Relaxed structures from a DFT study of the reaction SiH3* → SiH2* + H* (decomposition of an adsorbed fragment; the group's H moves to a surface Si atom that is three or more bonds from its site, and its Si atom bonds to a surface Si atom that is two bonds from its site) at the two atoms of one dimer (Si-SiH3 and Si-H) on otherwise clean Si(001)-2×1, with one C atom just under the site

They can include metastable forms and reference structures, such as a clean host or a free molecule. Learned potentials proposed many of the starting structures, and made any amorphous part.

A slab (CH36Si112), relaxed in r2SCAN+rVV10 with the first 64 atoms held:
149
Lattice="15.3748 0 0 0 15.3748 0 0 0 25" pbc="T T F"
H 1.922 0.789 6
H 5.766 0.789 6
H 9.609 0.789 6
H 13.453 0.789 6
H 1.922 3.055 6
H 5.766 3.055 6
H 9.609 3.055 6
H 13.453 3.055 6
H 1.922 4.633 6
H 5.766 4.633 6
H 9.609 4.633 6
H 13.453 4.633 6
H 1.922 6.899 6
H 5.766 6.899 6
H 9.609 6.899 6
H 13.453 6.899 6
H 1.922 8.476 6
H 5.766 8.476 6
H 9.609 8.476 6
H 13.453 8.476 6
H 1.922 10.742 6
H 5.766 10.742 6
H 9.609 10.742 6
H 13.453 10.742 6
H 1.922 12.32 6
H 5.766 12.32 6
H 9.609 12.32 6
H 13.453 12.32 6
H 1.922 14.586 6
H 5.766 14.586 6
H 9.609 14.586 6
H 13.453 14.586 6
Si 1.922 1.922 6.968
Si 5.766 1.922 6.968
Si 9.609 1.922 6.968
Si 13.453 1.922 6.968
Si 1.922 5.766 6.968
Si 5.766 5.766 6.968
Si 9.609 5.766 6.968
Si 13.453 5.766 6.968
Si 1.922 9.609 6.968
Si 5.766 9.609 6.968
Si 9.609 9.609 6.968
Si 13.453 9.609 6.968
Si 1.922 13.453 6.968
Si 5.766 13.453 6.968
Si 9.609 13.453 6.968
Si 13.453 13.453 6.968
Si 0 1.922 8.327
Si 3.844 1.922 8.327
Si 7.687 1.922 8.327
Si 11.531 1.922 8.327
Si 0 5.766 8.327
Si 3.844 5.766 8.327
Si 7.687 5.766 8.327
Si 11.531 5.766 8.327
Si 0 9.609 8.327
Si 3.844 9.609 8.327
Si 7.687 9.609 8.327
Si 11.531 9.609 8.327
Si 0 13.453 8.327
Si 3.844 13.453 8.327
Si 7.687 13.453 8.327
Si 11.531 13.453 8.327
Si 11.571 0.002 9.697
Si 15.329 0.003 9.696
Si 7.65 3.838 9.672
Si 15.335 3.845 9.681
Si 3.89 3.857 9.699
Si 11.562 3.85 9.688
Si -0.001 7.683 9.692
Si 3.927 7.675 9.688
Si 7.655 7.699 9.651
Si 11.588 7.677 9.688
Si 3.855 11.533 9.683
Si 7.625 11.532 9.683
Si 11.538 11.532 9.691
Si 15.304 11.532 9.682
Si 3.884 15.369 9.673
Si 7.66 15.37 9.678
Si 1.932 0.003 10.937
Si 1.917 3.859 10.948
Si 1.979 7.682 10.949
Si 9.599 7.707 10.906
Si 1.884 11.535 10.937
Si 9.591 3.865 10.951
Si 9.571 11.537 10.957
Si 9.607 15.367 10.959
Si 13.449 3.835 11.129
Si 5.827 7.667 11.146
Si 13.485 7.682 11.136
Si 5.734 11.532 11.134
Si 13.417 11.531 11.146
Si 5.773 15.347 11.112
Si 13.449 0.017 11.175
Si 5.798 3.866 11.152
Si 9.564 9.602 12.24
Si 1.909 1.927 12.258
Si 9.613 1.931 12.265
Si 2.038 5.77 12.298
Si 9.516 5.809 12.25
Si 1.923 9.614 12.263
Si 1.903 13.457 12.265
Si 9.582 13.452 12.299
Si 5.717 1.898 12.481
Si 13.48 5.753 12.521
Si 5.759 9.605 12.519
Si 13.451 9.599 12.546
Si 13.408 1.954 12.592
Si 6.115 5.767 12.591
Si 5.751 13.447 12.554
Si 13.431 13.45 12.566
C 7.922 5.776 13.464
Si 7.71 1.986 13.73
Si 11.397 5.735 13.695
Si 7.778 9.518 13.746
Si 3.726 1.809 13.775
Si 0.101 2.044 13.802
Si 11.342 1.981 13.844
Si 0.156 5.648 13.792
Si 3.951 5.87 13.822
Si 3.748 9.51 13.789
Si 11.389 9.546 13.751
Si 0.111 9.707 13.801
Si 0.092 13.341 13.81
Si 7.764 13.312 13.837
Si 3.719 13.567 13.796
Si 11.4 13.559 13.829
Si 8.621 4.126 14.164
Si 0.972 0.005 14.53
Si 2.943 3.876 14.517
Si 1.02 7.676 14.519
Si 2.851 11.531 14.533
Si 10.475 11.533 14.536
Si 8.279 7.333 14.633
Si 8.69 15.366 14.559
Si 10.672 7.603 14.897
Si 10.736 3.947 15.071
Si 10.897 0.06 15.194
Si 3.249 7.684 15.228
Si 8.264 11.396 15.196
Si 3.199 0.008 15.253
Si 0.713 3.85 15.252
Si 0.626 11.522 15.263
H 11.048 7.611 16.341
Si 7.333 6.895 16.728
H 5.852 7.039 16.678
H 7.655 5.485 17.088
H 7.881 7.807 17.762

A slab (CH36Si112), relaxed in r2SCAN+rVV10 with the first 64 atoms held:
149
Lattice="15.3748 0 0 0 15.3748 0 0 0 25" pbc="T T F"
H 1.922 0.789 6
H 5.766 0.789 6
H 9.609 0.789 6
H 13.453 0.789 6
H 1.922 3.055 6
H 5.766 3.055 6
H 9.609 3.055 6
H 13.453 3.055 6
H 1.922 4.633 6
H 5.766 4.633 6
H 9.609 4.633 6
H 13.453 4.633 6
H 1.922 6.899 6
H 5.766 6.899 6
H 9.609 6.899 6
H 13.453 6.899 6
H 1.922 8.476 6
H 5.766 8.476 6
H 9.609 8.476 6
H 13.453 8.476 6
H 1.922 10.742 6
H 5.766 10.742 6
H 9.609 10.742 6
H 13.453 10.742 6
H 1.922 12.32 6
H 5.766 12.32 6
H 9.609 12.32 6
H 13.453 12.32 6
H 1.922 14.586 6
H 5.766 14.586 6
H 9.609 14.586 6
H 13.453 14.586 6
Si 1.922 1.922 6.968
Si 5.766 1.922 6.968
Si 9.609 1.922 6.968
Si 13.453 1.922 6.968
Si 1.922 5.766 6.968
Si 5.766 5.766 6.968
Si 9.609 5.766 6.968
Si 13.453 5.766 6.968
Si 1.922 9.609 6.968
Si 5.766 9.609 6.968
Si 9.609 9.609 6.968
Si 13.453 9.609 6.968
Si 1.922 13.453 6.968
Si 5.766 13.453 6.968
Si 9.609 13.453 6.968
Si 13.453 13.453 6.968
Si 0 1.922 8.327
Si 3.844 1.922 8.327
Si 7.687 1.922 8.327
Si 11.531 1.922 8.327
Si 0 5.766 8.327
Si 3.844 5.766 8.327
Si 7.687 5.766 8.327
Si 11.531 5.766 8.327
Si 0 9.609 8.327
Si 3.844 9.609 8.327
Si 7.687 9.609 8.327
Si 11.531 9.609 8.327
Si 0 13.453 8.327
Si 3.844 13.453 8.327
Si 7.687 13.453 8.327
Si 11.531 13.453 8.327
Si 11.535 0.002 9.695
Si 15.294 0.001 9.688
Si 0.001 3.846 9.69
Si 7.677 3.835 9.665
Si 3.928 3.854 9.687
Si 11.597 3.853 9.689
Si 3.886 7.672 9.699
Si 7.627 7.697 9.657
Si 11.555 7.68 9.688
Si 15.327 7.685 9.685
Si 3.893 11.534 9.675
Si 7.666 11.535 9.681
Si 11.583 11.53 9.692
Si 15.339 11.529 9.693
Si 3.845 15.371 9.679
Si 7.617 15.373 9.677
Si 1.979 3.847 10.947
Si 9.624 3.868 10.935
Si 1.913 7.671 10.947
Si 9.564 7.704 10.918
Si 1.94 11.527 10.936
Si 1.877 15.37 10.939
Si 9.559 0.008 10.95
Si 9.623 11.547 10.953
Si 13.493 3.845 11.138
Si 5.833 3.858 11.142
Si 13.439 7.691 11.139
Si 5.781 11.542 11.118
Si 5.724 15.358 11.122
Si 13.407 0.01 11.165
Si 5.792 7.656 11.153
Si 13.461 11.52 11.167
Si 9.617 9.616 12.247
Si 1.913 1.918 12.262
Si 9.574 1.947 12.257
Si 2.036 5.759 12.294
Si 9.516 5.795 12.254
Si 1.922 9.603 12.258
Si 1.907 13.447 12.267
Si 9.587 13.468 12.288
Si 5.735 1.91 12.5
Si 13.475 5.766 12.532
Si 5.742 9.615 12.495
Si 5.753 13.449 12.548
Si 13.431 1.946 12.577
Si 6.114 5.75 12.592
Si 13.425 9.588 12.584
Si 13.433 13.453 12.569
C 7.925 5.74 13.465
Si 11.385 5.716 13.706
Si 7.754 9.444 13.714
Si 0.109 1.828 13.812
Si 7.728 1.904 13.758
Si 3.736 2.016 13.785
Si 11.365 2.071 13.804
Si 3.948 5.658 13.815
Si 0.16 5.867 13.796
Si 0.114 9.486 13.801
Si 11.355 9.62 13.816
Si 3.741 9.712 13.777
Si 3.726 13.333 13.798
Si 11.397 13.36 13.827
Si 0.096 13.556 13.811
Si 7.772 13.552 13.817
Si 8.568 4.074 14.206
Si 10.506 0.029 14.537
Si 1.038 3.849 14.539
Si 2.943 7.651 14.518
Si 0.992 11.521 14.531
Si 2.85 15.366 14.532
Si 8.311 7.288 14.634
Si 8.657 11.47 14.552
Si 10.705 7.607 14.901
Si 10.711 3.955 15.135
Si 8.283 0.069 15.221
Si 3.279 3.844 15.237
Si 0.712 7.674 15.249
Si 10.866 11.492 15.207
Si 0.628 0.002 15.261
Si 3.219 11.516 15.258
H 5.698 7.167 16.422
H 11.04 7.568 16.355
Si 7.159 6.979 16.648
H 7.38 5.588 17.128
H 7.618 7.948 17.673

A slab (CH36Si112), relaxed in r2SCAN+rVV10 with the first 64 atoms held:
149
Lattice="15.3748 0 0 0 15.3748 0 0 0 25" pbc="T T F"
H 1.922 0.789 6
H 5.766 0.789 6
H 9.609 0.789 6
H 13.453 0.789 6
H 1.922 3.055 6
H 5.766 3.055 6
H 9.609 3.055 6
H 13.453 3.055 6
H 1.922 4.633 6
H 5.766 4.633 6
H 9.609 4.633 6
H 13.453 4.633 6
H 1.922 6.899 6
H 5.766 6.899 6
H 9.609 6.899 6
H 13.453 6.899 6
H 1.922 8.476 6
H 5.766 8.476 6
H 9.609 8.476 6
H 13.453 8.476 6
H 1.922 10.742 6
H 5.766 10.742 6
H 9.609 10.742 6
H 13.453 10.742 6
H 1.922 12.32 6
H 5.766 12.32 6
H 9.609 12.32 6
H 13.453 12.32 6
H 1.922 14.586 6
H 5.766 14.586 6
H 9.609 14.586 6
H 13.453 14.586 6
Si 1.922 1.922 6.968
Si 5.766 1.922 6.968
Si 9.609 1.922 6.968
Si 13.453 1.922 6.968
Si 1.922 5.766 6.968
Si 5.766 5.766 6.968
Si 9.609 5.766 6.968
Si 13.453 5.766 6.968
Si 1.922 9.609 6.968
Si 5.766 9.609 6.968
Si 9.609 9.609 6.968
Si 13.453 9.609 6.968
Si 1.922 13.453 6.968
Si 5.766 13.453 6.968
Si 9.609 13.453 6.968
Si 13.453 13.453 6.968
Si 0 1.922 8.327
Si 3.844 1.922 8.327
Si 7.687 1.922 8.327
Si 11.531 1.922 8.327
Si 0 5.766 8.327
Si 3.844 5.766 8.327
Si 7.687 5.766 8.327
Si 11.531 5.766 8.327
Si 0 9.609 8.327
Si 3.844 9.609 8.327
Si 7.687 9.609 8.327
Si 11.531 9.609 8.327
Si 0 13.453 8.327
Si 3.844 13.453 8.327
Si 7.687 13.453 8.327
Si 11.531 13.453 8.327
Si 11.535 0.003 9.695
Si 15.294 0.002 9.688
Si 0 3.846 9.689
Si 7.677 3.835 9.664
Si 3.929 3.854 9.687
Si 11.598 3.853 9.688
Si 3.886 7.672 9.7
Si 7.627 7.697 9.657
Si 11.554 7.679 9.688
Si 15.327 7.685 9.685
Si 3.893 11.534 9.675
Si 7.667 11.535 9.681
Si 11.583 11.53 9.692
Si 15.34 11.529 9.693
Si 3.846 15.371 9.68
Si 7.617 15.372 9.677
Si 1.979 3.847 10.946
Si 9.625 3.869 10.933
Si 1.912 7.67 10.947
Si 9.563 7.704 10.917
Si 1.94 11.526 10.938
Si 1.878 15.369 10.939
Si 9.559 0.008 10.951
Si 9.623 11.547 10.954
Si 13.493 3.845 11.138
Si 5.833 3.858 11.141
Si 13.439 7.69 11.139
Si 5.782 11.542 11.118
Si 5.725 15.357 11.123
Si 13.408 0.011 11.165
Si 5.792 7.655 11.153
Si 13.462 11.52 11.167
Si 9.616 9.616 12.246
Si 1.914 1.917 12.261
Si 9.574 1.948 12.256
Si 2.036 5.758 12.294
Si 9.516 5.794 12.254
Si 1.919 9.601 12.259
Si 1.907 13.446 12.267
Si 9.588 13.468 12.288
Si 5.735 1.91 12.5
Si 13.474 5.766 12.531
Si 5.742 9.615 12.495
Si 5.754 13.448 12.548
Si 13.43 1.947 12.577
Si 6.115 5.75 12.592
Si 13.425 9.588 12.583
Si 13.434 13.454 12.568
C 7.926 5.74 13.465
Si 11.385 5.714 13.707
Si 7.754 9.444 13.714
Si 0.109 1.829 13.81
Si 7.729 1.904 13.758
Si 3.737 2.017 13.785
Si 11.364 2.073 13.804
Si 3.948 5.658 13.814
Si 0.16 5.868 13.796
Si 0.111 9.487 13.803
Si 11.356 9.619 13.814
Si 3.741 9.711 13.776
Si 3.726 13.334 13.797
Si 11.399 13.361 13.825
Si 0.096 13.555 13.812
Si 7.774 13.551 13.819
Si 8.57 4.074 14.207
Si 10.508 0.029 14.536
Si 1.04 3.85 14.537
Si 2.943 7.65 14.518
Si 0.988 11.522 14.533
Si 2.853 15.367 14.533
Si 8.312 7.288 14.634
Si 8.661 11.469 14.552
Si 10.705 7.606 14.9
Si 10.712 3.954 15.138
Si 8.285 0.069 15.22
Si 3.281 3.845 15.239
Si 0.711 7.674 15.248
Si 10.872 11.491 15.203
Si 0.63 0.004 15.258
Si 3.217 11.515 15.253
H 5.697 7.114 16.415
H 11.04 7.569 16.354
Si 7.162 6.97 16.647
H 7.42 5.59 17.139
H 7.59 7.96 17.666

A slab (CH36Si112), relaxed in r2SCAN+rVV10 with the first 64 atoms held:
149
Lattice="15.3748 0 0 0 15.3748 0 0 0 25" pbc="T T F"
H 1.922 0.789 6
H 5.766 0.789 6
H 9.609 0.789 6
H 13.453 0.789 6
H 1.922 3.055 6
H 5.766 3.055 6
H 9.609 3.055 6
H 13.453 3.055 6
H 1.922 4.633 6
H 5.766 4.633 6
H 9.609 4.633 6
H 13.453 4.633 6
H 1.922 6.899 6
H 5.766 6.899 6
H 9.609 6.899 6
H 13.453 6.899 6
H 1.922 8.476 6
H 5.766 8.476 6
H 9.609 8.476 6
H 13.453 8.476 6
H 1.922 10.742 6
H 5.766 10.742 6
H 9.609 10.742 6
H 13.453 10.742 6
H 1.922 12.32 6
H 5.766 12.32 6
H 9.609 12.32 6
H 13.453 12.32 6
H 1.922 14.586 6
H 5.766 14.586 6
H 9.609 14.586 6
H 13.453 14.586 6
Si 1.922 1.922 6.968
Si 5.766 1.922 6.968
Si 9.609 1.922 6.968
Si 13.453 1.922 6.968
Si 1.922 5.766 6.968
Si 5.766 5.766 6.968
Si 9.609 5.766 6.968
Si 13.453 5.766 6.968
Si 1.922 9.609 6.968
Si 5.766 9.609 6.968
Si 9.609 9.609 6.968
Si 13.453 9.609 6.968
Si 1.922 13.453 6.968
Si 5.766 13.453 6.968
Si 9.609 13.453 6.968
Si 13.453 13.453 6.968
Si 0 1.922 8.327
Si 3.844 1.922 8.327
Si 7.687 1.922 8.327
Si 11.531 1.922 8.327
Si 0 5.766 8.327
Si 3.844 5.766 8.327
Si 7.687 5.766 8.327
Si 11.531 5.766 8.327
Si 0 9.609 8.327
Si 3.844 9.609 8.327
Si 7.687 9.609 8.327
Si 11.531 9.609 8.327
Si 0 13.453 8.327
Si 3.844 13.453 8.327
Si 7.687 13.453 8.327
Si 11.531 13.453 8.327
Si 11.535 0.002 9.695
Si 15.294 0.001 9.689
Si 0.001 3.846 9.689
Si 7.678 3.835 9.664
Si 3.929 3.854 9.686
Si 11.597 3.853 9.689
Si 3.886 7.672 9.7
Si 7.628 7.697 9.657
Si 11.554 7.68 9.688
Si 15.327 7.685 9.685
Si 3.893 11.534 9.675
Si 7.667 11.535 9.68
Si 11.583 11.53 9.692
Si 15.339 11.53 9.693
Si 3.846 15.371 9.68
Si 7.617 15.372 9.677
Si 1.98 3.847 10.945
Si 9.624 3.868 10.935
Si 1.912 7.671 10.947
Si 9.564 7.704 10.918
Si 1.94 11.527 10.936
Si 1.878 15.37 10.939
Si 9.56 0.007 10.95
Si 9.623 11.548 10.954
Si 13.492 3.845 11.138
Si 5.834 3.858 11.141
Si 13.439 7.69 11.14
Si 5.783 11.542 11.118
Si 5.725 15.358 11.122
Si 13.408 0.01 11.165
Si 5.792 7.656 11.152
Si 13.461 11.52 11.168
Si 9.616 9.616 12.247
Si 1.915 1.919 12.262
Si 9.572 1.947 12.256
Si 2.037 5.757 12.293
Si 9.515 5.794 12.254
Si 1.92 9.604 12.258
Si 1.908 13.446 12.266
Si 9.586 13.468 12.289
Si 5.737 1.91 12.499
Si 13.474 5.765 12.532
Si 5.742 9.615 12.494
Si 5.755 13.449 12.547
Si 13.43 1.947 12.578
Si 6.116 5.75 12.59
Si 13.423 9.589 12.584
Si 13.433 13.454 12.57
C 7.925 5.74 13.463
Si 11.384 5.714 13.707
Si 7.753 9.444 13.714
Si 0.109 1.83 13.811
Si 7.729 1.903 13.76
Si 3.739 2.019 13.785
Si 11.362 2.072 13.804
Si 3.949 5.656 13.815
Si 0.16 5.864 13.794
Si 0.111 9.489 13.8
Si 11.354 9.62 13.818
Si 3.741 9.713 13.776
Si 3.728 13.332 13.796
Si 11.396 13.359 13.828
Si 0.098 13.554 13.811
Si 7.773 13.554 13.82
Si 8.567 4.075 14.207
Si 10.503 0.028 14.536
Si 1.044 3.849 14.536
Si 2.947 7.651 14.517
Si 0.993 11.522 14.531
Si 2.858 15.367 14.531
Si 8.31 7.287 14.634
Si 8.659 11.47 14.551
Si 10.703 7.605 14.901
Si 10.71 3.954 15.139
Si 8.282 0.07 15.229
Si 3.285 3.844 15.244
Si 0.715 7.673 15.239
Si 10.868 11.491 15.211
Si 0.636 0.002 15.253
Si 3.221 11.516 15.258
H 5.699 7.207 16.431
H 11.035 7.567 16.356
Si 7.153 6.964 16.643
H 7.33 5.551 17.078
H 7.645 7.883 17.7

A slab (CH38Si112), relaxed in r2SCAN+rVV10 with the first 64 atoms held:
151
Lattice="15.3748 0 0 0 15.3748 0 0 0 25" pbc="T T F"
H 1.922 0.789 6
H 5.766 0.789 6
H 9.609 0.789 6
H 13.453 0.789 6
H 1.922 3.055 6
H 5.766 3.055 6
H 9.609 3.055 6
H 13.453 3.055 6
H 1.922 4.633 6
H 5.766 4.633 6
H 9.609 4.633 6
H 13.453 4.633 6
H 1.922 6.899 6
H 5.766 6.899 6
H 9.609 6.899 6
H 13.453 6.899 6
H 1.922 8.476 6
H 5.766 8.476 6
H 9.609 8.476 6
H 13.453 8.476 6
H 1.922 10.742 6
H 5.766 10.742 6
H 9.609 10.742 6
H 13.453 10.742 6
H 1.922 12.32 6
H 5.766 12.32 6
H 9.609 12.32 6
H 13.453 12.32 6
H 1.922 14.586 6
H 5.766 14.586 6
H 9.609 14.586 6
H 13.453 14.586 6
Si 1.922 1.922 6.968
Si 5.766 1.922 6.968
Si 9.609 1.922 6.968
Si 13.453 1.922 6.968
Si 1.922 5.766 6.968
Si 5.766 5.766 6.968
Si 9.609 5.766 6.968
Si 13.453 5.766 6.968
Si 1.922 9.609 6.968
Si 5.766 9.609 6.968
Si 9.609 9.609 6.968
Si 13.453 9.609 6.968
Si 1.922 13.453 6.968
Si 5.766 13.453 6.968
Si 9.609 13.453 6.968
Si 13.453 13.453 6.968
Si 0 1.922 8.327
Si 3.844 1.922 8.327
Si 7.687 1.922 8.327
Si 11.531 1.922 8.327
Si 0 5.766 8.327
Si 3.844 5.766 8.327
Si 7.687 5.766 8.327
Si 11.531 5.766 8.327
Si 0 9.609 8.327
Si 3.844 9.609 8.327
Si 7.687 9.609 8.327
Si 11.531 9.609 8.327
Si 0 13.453 8.327
Si 3.844 13.453 8.327
Si 7.687 13.453 8.327
Si 11.531 13.453 8.327
Si 7.626 0.001 9.686
Si 11.532 0.004 9.701
Si 15.3 0 9.686
Si 0.005 3.844 9.688
Si 7.666 3.831 9.656
Si 11.591 3.848 9.68
Si 3.92 3.852 9.688
Si 3.898 7.678 9.686
Si 7.64 7.698 9.658
Si 11.56 7.685 9.682
Si 15.342 7.687 9.677
Si 3.885 11.532 9.684
Si 7.659 11.533 9.685
Si 11.564 11.527 9.701
Si 15.335 11.529 9.696
Si 3.853 15.373 9.686
Si 9.617 3.852 10.911
Si 1.93 7.674 10.931
Si 9.581 7.688 10.919
Si 1.88 15.37 10.94
Si 9.564 0.015 10.978
Si 1.974 3.849 10.96
Si 1.928 11.522 10.954
Si 9.604 11.524 10.977
Si 13.489 3.837 11.118
Si 5.823 3.856 11.135
Si 5.794 7.671 11.141
Si 13.453 7.699 11.117
Si 5.778 11.541 11.13
Si 5.735 15.372 11.137
Si 13.414 0.004 11.159
Si 13.45 11.523 11.164
Si 9.471 5.765 12.216
Si 1.918 1.913 12.274
Si 9.546 1.965 12.271
Si 2.088 5.772 12.274
Si 1.944 9.589 12.255
Si 9.582 9.582 12.28
Si 1.9 13.451 12.274
Si 9.58 13.457 12.299
Si 5.754 1.925 12.525
Si 13.487 5.767 12.487
Si 5.731 9.616 12.513
Si 13.451 1.942 12.563
Si 6.111 5.76 12.552
Si 13.407 9.587 12.573
Si 5.752 13.456 12.551
Si 13.431 13.453 12.575
C 7.925 5.755 13.357
Si 11.394 5.767 13.638
Si 0.177 5.803 13.728
Si 0.113 1.815 13.827
Si 3.747 2.019 13.796
Si 7.75 2.018 13.797
Si 11.382 2.01 13.773
Si 3.946 5.721 13.788
Si 7.718 9.427 13.782
Si 0.106 9.551 13.765
Si 11.343 9.605 13.825
Si 3.721 9.667 13.779
Si 11.393 13.349 13.833
Si 3.722 13.355 13.797
Si 0.091 13.567 13.825
Si 7.766 13.555 13.831
Si 2.846 0.006 14.546
Si 10.484 0.009 14.546
Si 1.09 3.819 14.525
Si 1.028 11.554 14.532
Si 8.239 4.263 14.627
Si 8.281 7.223 14.635
Si 8.644 11.466 14.575
Si 10.635 3.959 14.896
Si 10.674 7.59 14.893
Si 0.855 7.669 14.995
Si 3.265 7.675 14.957
Si 8.277 0.104 15.183
Si 3.311 3.879 15.199
Si 3.242 11.513 15.221
Si 10.86 11.482 15.205
Si 0.62 0.002 15.285
H 11.028 3.991 16.335
Si 7.472 5.754 16.312
H 11.034 7.509 16.34
H 5.983 5.767 16.391
H 0.299 7.647 16.378
H 3.75 7.722 16.37
H 8.039 5.757 17.685

A slab (CH36Si112), relaxed in r2SCAN+rVV10 with the first 64 atoms held:
149
Lattice="15.3748 0 0 0 15.3748 0 0 0 25" pbc="T T F"
H 1.922 0.789 6
H 5.766 0.789 6
H 9.609 0.789 6
H 13.453 0.789 6
H 1.922 3.055 6
H 5.766 3.055 6
H 9.609 3.055 6
H 13.453 3.055 6
H 1.922 4.633 6
H 5.766 4.633 6
H 9.609 4.633 6
H 13.453 4.633 6
H 1.922 6.899 6
H 5.766 6.899 6
H 9.609 6.899 6
H 13.453 6.899 6
H 1.922 8.476 6
H 5.766 8.476 6
H 9.609 8.476 6
H 13.453 8.476 6
H 1.922 10.742 6
H 5.766 10.742 6
H 9.609 10.742 6
H 13.453 10.742 6
H 1.922 12.32 6
H 5.766 12.32 6
H 9.609 12.32 6
H 13.453 12.32 6
H 1.922 14.586 6
H 5.766 14.586 6
H 9.609 14.586 6
H 13.453 14.586 6
Si 1.922 1.922 6.968
Si 5.766 1.922 6.968
Si 9.609 1.922 6.968
Si 13.453 1.922 6.968
Si 1.922 5.766 6.968
Si 5.766 5.766 6.968
Si 9.609 5.766 6.968
Si 13.453 5.766 6.968
Si 1.922 9.609 6.968
Si 5.766 9.609 6.968
Si 9.609 9.609 6.968
Si 13.453 9.609 6.968
Si 1.922 13.453 6.968
Si 5.766 13.453 6.968
Si 9.609 13.453 6.968
Si 13.453 13.453 6.968
Si 0 1.922 8.327
Si 3.844 1.922 8.327
Si 7.687 1.922 8.327
Si 11.531 1.922 8.327
Si 0 5.766 8.327
Si 3.844 5.766 8.327
Si 7.687 5.766 8.327
Si 11.531 5.766 8.327
Si 0 9.609 8.327
Si 3.844 9.609 8.327
Si 7.687 9.609 8.327
Si 11.531 9.609 8.327
Si 0 13.453 8.327
Si 3.844 13.453 8.327
Si 7.687 13.453 8.327
Si 11.531 13.453 8.327
Si 3.856 -0.001 9.684
Si 7.627 0.001 9.685
Si 11.532 0.004 9.702
Si 15.302 0 9.685
Si 0.006 3.844 9.688
Si 7.669 3.831 9.657
Si 11.59 3.848 9.68
Si 3.92 3.853 9.687
Si 3.89 7.679 9.688
Si 7.638 7.697 9.659
Si 11.557 7.684 9.683
Si 15.342 7.688 9.678
Si 3.885 11.532 9.683
Si 7.658 11.533 9.683
Si 11.564 11.527 9.7
Si 15.336 11.529 9.697
Si 9.619 3.848 10.917
Si 1.924 7.674 10.942
Si 9.58 7.685 10.924
Si 1.884 15.37 10.937
Si 9.563 0.014 10.979
Si 1.975 3.85 10.961
Si 1.93 11.522 10.955
Si 9.602 11.523 10.974
Si 13.489 3.834 11.116
Si 5.825 3.856 11.132
Si 5.789 7.674 11.137
Si 13.451 7.7 11.115
Si 5.778 11.543 11.127
Si 5.737 15.373 11.135
Si 13.416 0.001 11.158
Si 13.45 11.526 11.163
Si 9.464 5.758 12.223
Si 1.923 1.912 12.268
Si 9.544 1.963 12.282
Si 2.09 5.772 12.286
Si 1.945 9.591 12.266
Si 9.578 9.584 12.279
Si 1.906 13.453 12.271
Si 9.579 13.454 12.296
Si 5.756 1.926 12.523
Si 6.107 5.763 12.544
Si 13.482 5.767 12.481
Si 5.73 9.619 12.509
Si 5.753 13.457 12.548
Si 13.461 1.939 12.56
Si 13.397 9.589 12.569
Si 13.432 13.453 12.577
C 7.912 5.762 13.353
Si 11.399 5.763 13.642
Si 0.159 5.801 13.737
Si 0.122 1.815 13.822
Si 3.749 2.022 13.792
Si 7.746 2.015 13.803
Si 11.398 1.996 13.776
Si 3.954 5.718 13.789
Si 7.714 9.431 13.78
Si 0.089 9.56 13.77
Si 11.336 9.607 13.824
Si 3.727 9.673 13.783
Si 11.39 13.345 13.831
Si 3.727 13.355 13.796
Si 0.098 13.57 13.819
Si 7.766 13.557 13.827
Si 2.857 0.007 14.546
Si 10.482 0.003 14.549
Si 1.088 3.824 14.526
Si 1.027 11.555 14.534
Si 8.225 4.267 14.62
Si 8.274 7.227 14.632
Si 8.639 11.47 14.574
Si 10.618 3.947 14.846
Si 10.669 7.59 14.889
Si 0.876 7.674 14.935
Si 3.283 7.675 14.954
Si 8.271 0.101 15.19
Si 3.312 3.879 15.198
Si 3.244 11.516 15.223
Si 10.854 11.481 15.208
Si 0.631 0.003 15.279
Si 7.473 5.757 16.31
H 11.028 7.514 16.337
H 5.984 5.772 16.393
H 3.754 7.718 16.37
H 8.045 5.756 17.681
